Relaxed structures from a DFT study of these cases:
- Fe on Ga's site with added H near the interface of amorphous Al2O3 on amorphous InGaZnO4
- Fe on Ga's site near the interface of amorphous Al2O3 on amorphous InGaZnO4

They can include metastable forms and reference structures, such as a clean host or a free molecule. Learned potentials proposed many of the starting structures, and made any amorphous part.

A periodic cell (Al52FeGa19HIn20O158Zn20, net moment 4 μB), relaxed in HSE06:
271
Lattice="11 0 0 0 11 0 0 0 25.6374" pbc="T T T"
O 7.569 9.467 0.213
O 0.254 9.908 0.223
Ga 8.3 3.754 0.292
In 2.581 3.957 0.481
O 5.702 7.198 0.643
Zn 6.907 0.229 0.659
Zn 3.532 0.555 0.667
In 9.399 9.078 1.033
Ga 5.683 5.314 1.061
O 8.984 5.324 1.071
In 10.953 6.137 1.137
In 3.58 7.528 1.054
O 1.388 7.714 1.106
O 5.827 3.228 1.17
O 3.831 5.405 1.276
O 3.052 2.218 1.64
O 9.072 2.684 1.606
Zn 10.982 2.888 1.601
O 3.333 9.825 1.593
O 0.381 0.959 1.713
Zn 1.455 9.648 1.81
O 0.916 4.47 2.173
O 5.819 0.303 2.337
O 9.642 7.538 2.505
O 8.792 10.57 2.47
Ga 5.809 2.125 2.572
O 6.38 5.569 2.852
Zn 8.438 5.804 2.918
Ga 10.357 0.297 3.069
O 4.297 7.705 3.059
Ga 2.842 2.031 3.436
Zn 8.855 2.866 3.511
O 0.397 9.73 3.47
In 4.251 9.884 3.48
O 1.053 6.718 3.679
O 7.158 2.085 3.83
O 4.598 2.683 3.889
Ga 10.737 7.98 3.929
Zn 5.002 4.69 3.978
Ga 1.337 4.881 3.951
In 7.363 10.919 4.112
O 2.896 0.367 4.154
O 9.325 4.559 4.245
Zn 2.875 7.117 4.227
In 6.017 7.339 4.28
O 1.644 3.022 4.373
O 6.018 9.39 4.398
O 10.114 1.463 4.468
O 3.211 5.19 4.552
O 7.893 6.908 5.007
Zn 1.582 10.177 5.027
O 2.94 8.825 5.089
Ga 5.71 2.434 5.506
O 6.175 4.237 5.545
O 8.717 10.097 5.504
Zn 0.115 2.987 5.667
O 10.621 8.145 5.717
O 6.516 0.869 5.91
O 0.857 4.946 5.875
In 8.302 5.023 5.952
O 5.038 6.859 6.109
In 2.772 4.062 6.343
In 9.759 0.563 6.473
O 4.14 2.405 6.608
In 8.656 8.246 6.562
Zn 0.308 6.595 6.714
O 0.802 10.765 6.716
In 3.824 8.312 6.91
O 9.723 2.628 7.013
Zn 2.721 0.959 7.062
O 1.494 2.571 7.175
O 4.08 10.416 7.219
Zn 5.716 5.441 7.329
O 9.433 6.332 7.346
O 1.716 7.745 7.622
In 6.397 10.825 7.639
O 7.476 4.493 7.787
O 7.06 8.808 7.797
Ga 0.808 9.357 7.936
O 3.969 4.579 8.009
O 8.45 0.453 8.143
In 8.114 2.598 8.522
O 6.116 1.963 8.622
Ga 4.416 2.679 8.556
O 10.123 9.097 8.66
In 0.289 3.02 8.83
Zn 8.655 5.525 9.004
O 4.165 8.367 8.997
O 3.304 1.186 9.069
Ga 3.875 10.27 9.114
O 5.823 6.121 9.291
O 1.963 9.81 9.368
O 10.995 1.108 9.571
O 9.502 3.808 9.63
In 6.284 8.148 9.637
O 5.669 10.497 9.631
Zn 2.239 7.726 9.663
Ga 4.27 5.298 9.783
O 1.721 3.9 10.034
In 9.379 10.945 9.988
Zn 1.702 0.55 10.193
O 8.366 7.03 10.209
Ga 9.979 7.946 10.166
O 4.481 3.491 10.308
O 0.484 6.979 10.412
Zn 6.174 1.231 10.523
O 8.121 1.537 10.578
O 3.135 6.37 10.733
Ga 2.933 3.071 11.275
O 9.752 9.406 11.329
In 1.21 5.347 11.563
O 6.085 8.767 11.665
O 2.212 1.472 11.757
In 9.236 2.853 11.76
Fe 4.415 7.654 11.867
O 3.365 9.441 11.912
Zn 7.707 6.285 11.994
O 5.299 1.239 12.213
O 10.958 3.792 12.282
O 8.126 4.494 12.395
Zn 5.047 10.343 12.432
O 2.971 4.361 12.55
O 5.806 6.502 12.744
O 10.162 1.132 12.797
Ga 0.978 1.292 13.102
Ga 9.749 8.95 13.134
Zn 4.572 5.028 13.333
O 8.33 7.746 13.253
Ga 2.239 9.166 13.323
H 2.609 6.464 13.424
O 3.151 7.261 13.492
O 0.524 8.297 13.463
Ga 6.537 8.166 13.618
Ga 5.968 2.04 13.685
O 0.764 5.653 13.685
O 7.82 2.187 13.804
O 5.912 3.833 14.004
O 1.519 10.775 13.97
Al 0.112 4.055 14.078
Al 7.779 4.071 14.075
O 6.183 9.984 14.071
O 1.059 2.589 14.337
O 9.508 9.955 14.63
Al 0.639 7.019 14.72
In 9.312 1.059 14.803
O 9.481 3.876 14.839
O 7.471 5.559 15.092
O 3.099 9.183 15.069
O 5.324 1.403 15.338
O 5.689 7.571 15.339
O 4.103 5.685 15.363
Al 3.662 7.496 15.423
O 10.186 7.228 15.643
Al 6.173 10.845 15.611
Al 1.964 10.409 15.696
Al 5.813 5.688 15.845
O 1.976 6.787 15.809
O 3.085 3.386 15.884
Al 1.423 2.529 16.095
O 0.687 4.279 16.123
Al 2.475 5.039 16.112
Al 8.623 6.49 16.1
Al 9.813 8.971 16.083
O 7.792 0.298 16.199
O 2.236 0.989 16.323
O 10.537 1.886 16.433
Al 4.614 2.723 16.404
O 8.188 8.239 16.42
O 0.471 9.629 16.392
Al 9.835 3.585 16.661
O 5.746 4.078 16.773
O 5.521 9.751 16.823
Al 6.498 8.205 16.942
O 8.082 2.805 17.225
O 8.945 5.138 17.229
O 3.941 7.666 17.341
O 6.67 6.355 17.399
Al 7.283 4.322 17.617
Al 7.884 1.143 17.748
O 2.719 10.142 17.676
O 4.307 1.896 17.921
O 2.523 5.206 17.887
Al 4.191 9.311 17.876
Al 2.634 1.049 18.145
O 1.535 2.569 18.074
Al 0.972 9.568 18.102
Al 2.711 6.87 18.361
O 10.324 3.504 18.501
Al 10.886 1.785 18.647
Al 1.145 4.301 18.638
O 1.362 7.945 18.609
O 10.179 9.087 18.577
O 6.498 0.531 18.668
O 9.322 0.803 18.725
O 6.706 8.477 18.732
O 0.868 0.196 18.837
O 0.113 5.743 18.918
Al 9.449 5.038 19.213
Al 7.196 6.771 19.158
O 7.459 4.718 19.341
Al 10.677 7.432 19.298
O 8.931 6.823 19.351
Al 5.119 1.497 19.47
O 4.54 9.35 19.651
Al 9.472 10.307 19.651
Al 6.376 9.962 19.796
O 3.337 0.876 19.884
O 3.461 6.735 19.961
O 1.874 4.238 20.349
O 5.949 6.378 20.368
O 0.442 1.91 20.451
O 5.969 2.795 20.462
O 7.989 10.166 20.508
Al 0.963 0.196 20.722
Al 4.846 7.759 20.744
Al 6.152 4.613 20.787
O 5.563 0.347 20.89
O 9.761 4.697 20.946
O 2.054 9.758 20.86
O 0.087 7.474 21.024
Al 3.746 10.466 20.953
Al 2.946 5.468 21.062
O 10.429 10.378 21.085
Al 1.295 2.996 21.473
O 6.196 8.78 21.464
O 4.37 4.568 21.649
Al 6.588 1.658 21.811
Al 0.051 5.771 21.805
Al 1.654 8.166 21.771
O 3.609 8.248 22.004
Al 7.587 9.616 22.133
O 8.25 2.34 22.245
O 1.819 6.279 22.15
O 7.178 4.845 22.309
Al 8.861 4.189 22.388
O 0.985 0.467 22.537
O 2.683 2.447 22.501
O 0.439 3.975 22.631
O 3.856 10.933 22.76
Al 4.138 3.352 22.911
Al 10.597 10.237 22.867
O 6.995 0.106 23.009
O 9.053 9.072 22.986
O 5.598 2.376 23.13
O 9.785 5.927 23.091
Al 2.455 0.847 23.303
O 0.758 8.857 23.272
O 5.035 6.464 23.614
Al 4.147 7.928 23.627
Al 6.575 5.76 23.707
Al 9.283 7.456 23.749
Al 5.347 10.847 23.724
Al 8.68 1.712 23.859
O 9.977 0.526 24.176
O 9.303 3.535 24.194
O 7.584 7.161 24.182
O 5.363 9.141 24.239
Al 0.089 3.928 24.317
O 4.057 3.472 24.677
O 2.831 8.065 24.76
O 2.13 0.53 24.962
Al 5.707 2.642 25.021
Al 1.039 8.398 25.001
O 6.69 4.617 25.103
O 5.187 0.81 25.224
O 7.492 1.958 25.176
O 0.996 5.123 25.213
O 10.265 7.66 25.217
Al 6.554 8.218 25.175
O 0.562 2.565 25.321
Al 0.42 0.74 25.481

A periodic cell (Al52FeGa19HIn20O158Zn20, charge -1, net moment 5 μB), relaxed in HSE06:
271
Lattice="11 0 0 0 11 0 0 0 25.6374" pbc="T T T"
O 7.588 9.461 0.236
O 0.264 9.9 0.243
Ga 8.298 3.732 0.302
In 2.591 3.942 0.488
Zn 6.859 0.212 0.605
O 5.71 7.186 0.639
Zn 3.588 0.515 0.67
Ga 5.696 5.302 1.072
O 8.99 5.308 1.06
In 10.959 6.117 1.132
In 3.584 7.511 1.066
O 1.39 7.689 1.103
In 9.413 9.064 1.087
O 5.863 3.217 1.169
O 3.843 5.392 1.283
O 3.343 9.752 1.546
O 3.073 2.2 1.609
O 9.07 2.665 1.613
Zn 10.977 2.866 1.624
O 0.393 0.942 1.741
Zn 1.475 9.619 1.824
O 5.654 0.29 2.171
O 0.917 4.452 2.173
Ga 5.805 2.064 2.545
O 9.688 7.492 2.527
O 8.851 10.498 2.582
O 6.4 5.556 2.857
Zn 8.459 5.75 2.919
Ga 10.418 0.27 3.135
O 4.346 7.693 3.072
Ga 2.877 1.989 3.406
In 4.344 9.87 3.404
Zn 8.838 2.787 3.53
O 0.449 9.685 3.497
O 1.133 6.689 3.7
O 7.158 1.928 3.786
O 4.626 2.634 3.876
Ga 1.374 4.835 3.948
Zn 5.029 4.653 3.992
Ga 10.799 7.926 3.951
O 2.941 0.301 4.055
O 9.263 4.497 4.245
O 1.665 2.952 4.338
Zn 2.954 7.084 4.294
In 6.08 7.343 4.28
O 6.125 9.41 4.327
In 7.538 10.887 4.302
O 10.092 1.423 4.519
O 3.228 5.131 4.549
Zn 1.682 10.144 5.005
O 7.929 6.903 5.052
O 3.045 8.808 5.134
Ga 5.704 2.343 5.518
O 6.188 4.143 5.519
Zn 0.106 2.847 5.64
O 10.681 8.05 5.741
O 8.832 10.079 5.72
O 0.83 4.819 5.831
O 6.669 0.893 6.032
In 8.245 4.983 5.952
O 5.069 6.798 6.065
In 2.769 3.944 6.321
O 4.12 2.238 6.554
Zn 0.307 6.449 6.693
In 8.736 8.187 6.681
O 0.899 10.676 6.71
In 9.853 0.462 6.824
In 3.944 8.265 6.944
Zn 2.721 0.859 7.135
O 9.732 2.548 7.102
O 1.471 2.472 7.163
Zn 5.616 5.347 7.341
O 4.23 10.354 7.292
O 9.43 6.21 7.356
O 1.802 7.562 7.551
O 7.428 4.398 7.781
O 7.044 8.763 7.812
Ga 0.857 9.164 7.808
In 6.439 10.793 7.752
O 3.966 4.433 7.938
O 8.445 0.394 8.418
Ga 4.378 2.67 8.53
O 10.16 8.875 8.466
In 8.046 2.541 8.553
O 6.044 1.866 8.665
In 0.241 2.996 8.797
Zn 8.539 5.497 8.996
O 3.303 1.119 9.102
O 4.213 8.292 9.053
O 5.876 6.101 9.187
O 2.009 9.692 9.211
Ga 3.9 10.195 9.17
O 10.934 1.027 9.426
Zn 2.235 7.541 9.527
O 9.444 3.805 9.651
In 6.293 8.119 9.666
O 5.69 10.374 9.808
O 1.621 3.918 9.997
Zn 1.592 0.371 10.146
Ga 9.933 7.947 10.076
O 8.293 7.039 10.189
O 4.486 3.428 10.33
Ga 4.681 5.295 10.31
O 0.442 6.987 10.421
In 9.361 0.209 10.454
Zn 6.021 1.24 10.588
O 7.936 1.717 10.69
O 3.137 6.349 10.726
Ga 2.853 3.054 11.161
O 9.454 9.334 11.278
H 0.775 10.158 11.377
O 2.119 1.466 11.638
In 1.196 5.346 11.589
In 9.137 3.062 11.724
O 5.474 5.941 11.898
Zn 7.454 6.333 11.944
O 3.318 9.367 11.864
Fe 4.14 7.549 11.957
O 5.857 8.533 12
O 5.174 1.212 12.298
O 10.972 3.66 12.309
O 2.824 4.251 12.522
O 8.124 4.652 12.483
O 10.025 1.091 12.557
Ga 1.654 9.584 12.599
Zn 4.858 10.333 12.593
Ga 0.834 1.451 12.931
Ga 9.627 8.893 13.084
O 8.198 7.72 13.28
O 0.431 8.332 13.32
Zn 4.294 5.081 13.431
O 3.49 7.098 13.546
O 0.562 5.676 13.602
Ga 5.878 2.108 13.701
O 7.748 2.245 13.817
Ga 6.58 8.434 13.79
O 1.435 10.901 13.85
O 5.822 3.914 13.995
Al 0.052 4.074 14.112
Al 7.704 4.113 14.104
O 6.217 10.201 14.12
O 0.898 2.533 14.352
Al 0.674 7.074 14.578
O 9.456 9.982 14.553
In 9.26 1.104 14.771
O 9.415 3.882 14.857
O 7.433 5.589 15.12
O 3.163 9.255 15.139
Al 3.611 7.554 15.321
O 5.746 7.616 15.291
O 5.303 1.495 15.392
O 4.103 5.71 15.495
O 10.199 7.286 15.519
Al 1.948 10.423 15.498
O 1.947 6.796 15.71
Al 6.157 10.967 15.702
O 3.036 3.403 15.848
Al 5.794 5.729 15.902
Al 8.668 6.515 16.029
Al 9.83 9.006 16.016
Al 1.386 2.51 16.079
O 0.652 4.288 16.066
Al 2.443 5.075 16.099
O 7.807 0.361 16.224
O 2.195 0.958 16.294
O 0.473 9.673 16.325
O 10.481 1.895 16.443
Al 4.575 2.798 16.43
O 8.213 8.256 16.391
Al 9.807 3.606 16.668
O 5.741 4.111 16.817
O 5.556 9.777 16.841
Al 6.529 8.237 16.958
O 8.951 5.199 17.216
O 8.077 2.865 17.252
O 3.945 7.68 17.328
O 6.64 6.403 17.428
Al 7.285 4.386 17.628
Al 7.892 1.205 17.774
Al 4.171 9.329 17.825
O 2.728 10.2 17.803
O 4.266 1.944 17.929
O 2.482 5.237 17.869
O 1.516 2.583 18.046
Al 0.987 9.611 18.044
Al 2.615 1.048 18.13
Al 2.719 6.9 18.345
O 10.324 3.541 18.498
O 6.482 0.586 18.649
Al 1.138 4.319 18.649
O 1.356 7.97 18.552
O 10.188 9.121 18.554
Al 10.875 1.812 18.654
O 6.757 8.521 18.736
O 0.826 0.219 18.833
O 9.307 0.854 18.761
O 0.118 5.77 18.933
Al 9.456 5.08 19.222
Al 7.212 6.815 19.174
O 7.478 4.769 19.35
Al 10.695 7.473 19.283
O 8.947 6.863 19.366
Al 5.099 1.542 19.468
O 4.559 9.37 19.634
Al 9.487 10.333 19.642
Al 6.376 10.002 19.78
O 3.316 0.927 19.902
O 3.455 6.756 19.951
O 1.885 4.245 20.346
O 5.978 2.833 20.446
O 5.952 6.414 20.371
O 0.447 1.933 20.45
O 7.993 10.2 20.494
Al 0.97 0.212 20.712
Al 4.844 7.794 20.734
Al 6.159 4.648 20.791
O 5.564 0.386 20.873
O 9.772 4.716 20.947
O 2.062 9.771 20.857
Al 3.742 10.496 20.92
O 0.109 7.503 21.012
Al 2.948 5.489 21.055
O 10.434 10.395 21.086
Al 1.307 3.006 21.479
O 6.196 8.813 21.465
O 4.373 4.592 21.64
Al 6.598 1.69 21.798
Al 0.053 5.797 21.8
Al 1.666 8.185 21.773
O 3.611 8.24 22.009
O 1.818 6.286 22.148
Al 7.601 9.636 22.115
O 8.265 2.354 22.237
O 7.194 4.866 22.306
Al 8.878 4.205 22.392
O 0.999 0.484 22.53
O 2.693 2.464 22.515
O 0.436 3.976 22.634
O 3.858 10.934 22.732
Al 4.146 3.381 22.91
Al 10.609 10.251 22.866
O 6.999 0.121 22.989
O 9.057 9.082 22.978
O 5.62 2.428 23.107
O 9.79 5.951 23.083
Al 2.468 0.853 23.307
O 0.764 8.869 23.278
O 5.044 6.457 23.613
Al 4.153 7.917 23.631
Al 6.588 5.764 23.714
Al 5.351 10.831 23.681
Al 9.285 7.473 23.755
Al 8.697 1.717 23.851
O 9.99 0.525 24.173
O 9.314 3.537 24.193
O 7.591 7.167 24.189
O 5.372 9.138 24.241
Al 0.102 3.905 24.323
O 4.07 3.491 24.675
O 2.832 8.042 24.756
O 2.149 0.519 24.966
Al 5.719 2.655 25.002
Al 1.044 8.393 25.008
O 5.183 0.825 25.147
O 6.697 4.61 25.098
O 7.501 1.953 25.16
O 1.007 5.104 25.212
O 10.265 7.665 25.225
Al 6.564 8.22 25.187
O 0.562 2.546 25.336
Al 0.442 0.725 25.503

A periodic cell (Al52FeGa19HIn20O158Zn20, charge +3, net moment 3 μB), relaxed in HSE06:
271
Lattice="11 0 0 0 11 0 0 0 25.6374" pbc="T T T"
Ga 8.27 3.732 0.084
O 7.581 9.449 0.208
O 0.259 9.896 0.224
In 2.633 3.989 0.479
O 5.72 7.214 0.647
Zn 6.779 0.096 0.729
Zn 3.49 0.573 0.674
In 9.409 9.073 1.038
Ga 5.705 5.33 1.072
In 3.613 7.555 1.061
O 1.425 7.72 1.115
O 5.811 3.223 1.159
O 9.018 5.202 1.161
In 0.027 6.142 1.191
O 3.858 5.425 1.302
Zn 0.104 2.895 1.577
O 9.134 3.048 1.619
O 3.333 9.845 1.608
O 0.247 0.971 1.677
O 2.99 2.235 1.652
Zn 1.458 9.641 1.808
O 0.94 4.491 2.224
O 5.766 0.304 2.386
O 9.66 7.504 2.508
O 8.772 10.553 2.487
Ga 5.838 2.139 2.575
O 6.394 5.585 2.864
Zn 8.43 5.843 3.021
Ga 10.338 0.276 3.094
O 4.299 7.733 3.083
Ga 2.859 2.062 3.462
O 0.402 9.732 3.478
In 4.256 9.913 3.495
Zn 8.9 2.897 3.582
O 1.064 6.732 3.712
O 7.234 2.054 3.757
O 4.626 2.698 3.893
Ga 10.741 7.984 3.948
Zn 4.998 4.715 3.979
Ga 1.37 4.895 4
In 7.357 10.928 4.141
O 2.909 0.396 4.174
O 9.332 4.588 4.311
Zn 2.877 7.153 4.256
In 6.001 7.364 4.302
O 1.668 3.041 4.419
O 10.13 1.477 4.474
O 6.002 9.417 4.471
O 3.227 5.221 4.614
O 7.887 6.925 5.003
Zn 1.595 10.212 5.018
O 2.954 8.859 5.139
Ga 5.668 2.457 5.537
O 6.165 4.245 5.549
O 8.726 10.118 5.521
Zn 0.147 3.003 5.701
O 10.608 8.158 5.74
O 6.538 0.932 5.931
O 0.868 4.958 5.924
In 8.246 5.036 5.981
O 5.062 6.872 6.156
In 2.788 4.123 6.436
In 9.76 0.587 6.483
O 4.122 2.414 6.645
In 8.63 8.271 6.561
Zn 0.258 6.589 6.718
O 0.835 10.801 6.725
In 3.854 8.328 6.936
O 9.729 2.644 7.038
Zn 2.713 0.985 7.116
O 1.506 2.61 7.244
O 4.15 10.432 7.324
Zn 5.659 5.439 7.382
O 9.371 6.357 7.374
O 1.713 7.733 7.609
In 6.359 10.845 7.652
O 7.42 4.465 7.812
O 7.046 8.852 7.832
Ga 0.813 9.349 7.883
O 8.409 0.471 8.137
O 3.994 4.565 8.139
In 8.073 2.591 8.527
Ga 4.411 2.711 8.587
O 10.122 9.137 8.622
O 6.069 1.89 8.68
In 0.212 3.057 8.817
Zn 8.576 5.537 9.011
O 4.152 8.324 9.047
O 3.306 1.197 9.153
Ga 3.871 10.237 9.197
O 5.878 6.136 9.317
O 1.96 9.78 9.357
O 10.924 1.14 9.543
Zn 2.203 7.646 9.585
In 6.263 8.147 9.645
O 9.435 3.829 9.656
O 5.662 10.364 9.85
In 9.338 10.95 9.958
Zn 1.596 0.507 10.111
O 1.654 3.887 10.088
Ga 4.472 5.296 10.107
Ga 9.981 7.988 10.098
O 8.344 7.109 10.202
O 0.421 6.938 10.344
O 4.472 3.445 10.417
Zn 6.135 1.229 10.568
O 8.075 1.518 10.595
O 3.045 6.357 10.774
Ga 2.857 2.905 11.134
O 9.769 9.422 11.303
In 1.06 5.336 11.54
O 2.14 1.345 11.715
In 9.151 2.83 11.781
O 3.431 9.19 11.893
O 5.128 5.946 12.036
Zn 7.985 6.348 11.985
Fe 4.206 7.443 12.003
O 5.884 8.364 11.977
O 5.226 1.177 12.239
O 10.864 3.756 12.289
O 8.062 4.553 12.381
Zn 5.061 10.274 12.389
O 2.851 3.968 12.7
O 10.131 1.093 12.826
Ga 0.935 1.223 13.095
Ga 9.845 9.014 13.111
O 8.358 7.813 13.217
H 2.35 3.46 13.391
O 0.568 8.264 13.405
Ga 2.277 9.103 13.359
Zn 4.355 4.9 13.525
O 3.291 7.255 13.514
O 0.708 5.61 13.615
Ga 5.936 2.027 13.671
O 7.794 2.204 13.727
Ga 6.708 8.388 13.8
O 1.565 10.736 13.943
O 5.875 3.828 13.999
Al 0.048 4.038 14.09
Al 7.73 4.087 14.057
O 6.268 10.149 14.053
O 1.172 2.63 14.229
O 9.529 9.94 14.63
Al 0.668 6.974 14.652
In 9.263 1.05 14.797
O 9.424 3.865 14.826
O 7.462 5.611 15.025
O 3.149 9.198 15.064
O 5.745 7.605 15.239
O 5.324 1.443 15.351
O 4.154 5.696 15.386
Al 3.686 7.5 15.386
O 10.218 7.212 15.595
O 2.004 6.781 15.736
Al 2.008 10.415 15.7
Al 6.175 10.915 15.655
O 3.099 3.422 15.825
Al 5.856 5.704 15.876
O 0.681 4.281 16.027
Al 1.42 2.533 16.056
Al 2.46 5.059 16.111
Al 8.652 6.48 16.065
Al 9.869 8.954 16.089
O 7.805 0.309 16.211
O 2.259 1.014 16.288
O 10.558 1.905 16.314
Al 4.62 2.76 16.408
O 8.212 8.24 16.353
O 0.517 9.628 16.367
Al 9.818 3.563 16.652
O 5.784 4.093 16.773
O 5.542 9.743 16.794
Al 6.55 8.233 16.954
O 8.101 2.781 17.229
O 8.928 5.124 17.191
O 3.971 7.666 17.308
O 6.672 6.408 17.377
Al 7.308 4.286 17.64
O 2.75 10.157 17.639
Al 7.905 1.132 17.774
O 4.305 1.931 17.914
O 2.522 5.215 17.868
Al 4.215 9.312 17.866
O 1.537 2.581 18.042
Al 2.647 1.058 18.131
Al 1.004 9.573 18.086
Al 2.754 6.873 18.363
O 10.329 3.493 18.477
O 10.2 9.081 18.519
O 1.395 7.943 18.571
O 6.495 0.533 18.66
O 9.361 0.795 18.713
Al 10.915 1.793 18.697
Al 1.169 4.301 18.659
O 6.766 8.509 18.726
O 0.905 0.206 18.824
O 0.125 5.729 18.891
Al 9.468 5.035 19.228
Al 7.228 6.788 19.152
O 7.478 4.737 19.336
O 8.963 6.823 19.323
Al 10.712 7.424 19.267
Al 5.114 1.501 19.46
O 4.574 9.356 19.639
Al 9.496 10.284 19.629
Al 6.401 9.976 19.809
O 3.38 0.854 19.866
O 3.498 6.732 19.958
O 1.907 4.239 20.346
O 5.96 2.832 20.418
O 5.982 6.405 20.363
O 0.475 1.911 20.46
O 8.019 10.183 20.507
Al 0.982 0.187 20.723
Al 4.871 7.77 20.75
Al 6.16 4.644 20.783
O 2.067 9.752 20.838
O 5.616 0.373 20.917
O 9.783 4.669 20.948
O 0.132 7.469 20.982
Al 3.752 10.441 20.959
Al 2.973 5.473 21.071
O 10.458 10.35 21.057
Al 1.316 3.01 21.485
O 6.218 8.81 21.462
Al 6.58 1.733 21.743
O 4.396 4.572 21.663
Al 0.079 5.779 21.803
Al 1.671 8.161 21.759
O 3.635 8.288 21.989
O 1.854 6.297 22.148
Al 7.631 9.598 22.123
O 8.235 2.313 22.244
O 7.186 4.831 22.298
Al 8.873 4.162 22.395
O 0.993 0.44 22.535
O 2.697 2.432 22.493
O 0.491 4.01 22.636
Al 10.619 10.201 22.845
O 3.869 10.936 22.758
Al 4.147 3.335 22.903
O 9.828 5.983 23.05
O 9.081 9.053 22.97
O 7.112 0.109 23.087
O 5.592 2.314 23.125
Al 2.456 0.838 23.307
O 0.767 8.826 23.27
O 5.071 6.518 23.593
Al 4.162 7.969 23.619
Al 6.593 5.775 23.68
Al 5.37 10.883 23.707
Al 8.455 1.363 23.754
Al 9.318 7.459 23.756
O 9.935 0.446 24.138
O 9.309 3.692 24.157
O 7.62 7.149 24.191
O 5.398 9.173 24.219
Al 0.087 3.939 24.311
O 4.075 3.463 24.668
O 2.857 8.088 24.765
O 2.107 0.536 24.964
Al 5.692 2.615 25.037
Al 1.06 8.39 25.003
O 6.682 4.649 25.097
Al 6.564 8.207 25.148
O 5.194 0.797 25.244
O 7.513 1.97 25.166
O 0.493 2.54 25.286
O 1.015 5.097 25.254
O 10.275 7.627 25.256
Al 0.369 0.727 25.441
